Relaxed structures: P4/nmm LaOF(101) on Fd-3m Ge(111)

1 cell of LaOF(101) on 2 of Ge(111), with [010] along [10-1]; the film is strained by −1.4% and −2.1% in the plane and +2.0% along its normal. The learned potential PET-MAD placed the film on the substrate, for up to three pairs of terminations. DFT then relaxed up to 6 Å on each side of the interface, with the rest of the substrate held and the rest of the film rigid, and the same atoms of each slab alone.

The interface (12 F, 28 Ge, 2 H, 12 La and 12 O atoms), relaxed in r2SCAN+rVV10:
66
Lattice="4.0008 0 0 0 6.9296 0 0 0 56" pbc="T T F"
H 2.011 1.156 6.731
H 0.011 4.621 6.731
Ge 2.009 1.157 8.272
Ge 0.009 4.622 8.272
Ge 0.008 2.312 9.052
Ge 2.008 5.776 9.052
Ge 0.007 2.311 11.497
Ge 2.008 5.775 11.497
Ge 0.007 0.001 12.319
Ge 2.007 3.465 12.319
Ge 0 0 14.768
Ge 2 3.465 14.768
Ge 2 1.155 15.584
Ge 0 4.62 15.584
Ge 2 1.155 18.034
Ge 0 4.62 18.034
Ge 0 2.31 18.851
Ge 2 5.775 18.851
Ge 0 2.31 21.301
Ge 2 5.775 21.301
Ge 0 0 22.118
Ge 2 3.465 22.118
Ge 4 0.019 24.576
Ge 2 3.475 24.563
Ge 2 1.169 25.389
Ge 4 4.625 25.38
Ge 1.999 1.272 27.834
Ge 3.998 4.538 27.831
Ge 1.998 5.823 28.514
Ge 3.999 2.279 28.908
O 1.996 5.82 30.364
La 3.997 4.725 31.375
La 1.996 1.089 31.662
F 3.996 2.442 32.307
O 3.996 6.775 32.264
F 1.996 3.899 32.388
O 1.996 1.112 33.964
F 3.996 4.648 34.068
La 3.996 0.123 34.73
La 1.996 3.316 34.95
O 3.997 2.283 35.699
F 1.995 5.759 35.707
O 1.995 3.429 37.368
F 3.995 6.881 37.362
La 3.996 2.416 38.11
La 1.995 5.574 38.348
F 1.995 1.109 39.098
O 3.997 4.562 39.09
F 3.995 2.231 40.754
O 1.995 5.708 40.76
La 3.996 4.695 41.501
La 1.995 0.924 41.739
F 1.995 3.389 42.489
O 3.997 6.841 42.482
F 3.995 4.51 44.145
O 1.995 1.058 44.151
La 3.994 0.04 44.892
La 1.994 3.209 45.135
O 3.996 2.198 45.885
F 1.997 5.665 45.905
O 1.995 3.347 47.513
F 3.996 6.783 47.48
La 3.993 2.329 48.274
La 1.996 5.459 48.51
F 1.996 0.985 49.213
O 3.995 4.491 49.224

The strained slab of P4/nmm LaOF(101) alone (12 F, 12 La and 12 O atoms), relaxed in r2SCAN+rVV10:
36
Lattice="4.0008 0 0 0 6.9296 0 0 0 32" pbc="T T F"
F 3.995 2.385 6.723
O 1.995 5.791 6.724
La 3.994 4.825 7.429
La 1.994 1.035 7.656
O 3.995 0.014 8.412
F 1.995 3.507 8.442
O 1.994 1.166 10.043
F 3.995 4.624 10.02
La 3.994 0.145 10.796
La 1.994 3.325 11.032
O 3.995 2.302 11.775
F 1.993 5.779 11.782
O 1.994 3.449 13.444
F 3.994 6.901 13.438
La 3.994 2.436 14.185
La 1.993 5.594 14.423
F 1.993 1.129 15.174
O 3.995 4.582 15.166
F 3.994 2.251 16.829
O 1.994 5.728 16.835
La 3.994 4.715 17.577
La 1.993 0.944 17.815
F 1.993 3.408 18.565
O 3.995 6.861 18.557
O 1.994 1.078 20.227
F 3.994 4.53 20.22
La 3.992 0.06 20.967
La 1.992 3.229 21.211
O 3.994 2.218 21.96
F 1.995 5.685 21.981
O 1.993 3.367 23.588
F 3.995 6.803 23.556
La 3.992 2.349 24.349
La 1.994 5.479 24.586
F 1.994 1.004 25.288
O 3.994 4.51 25.3
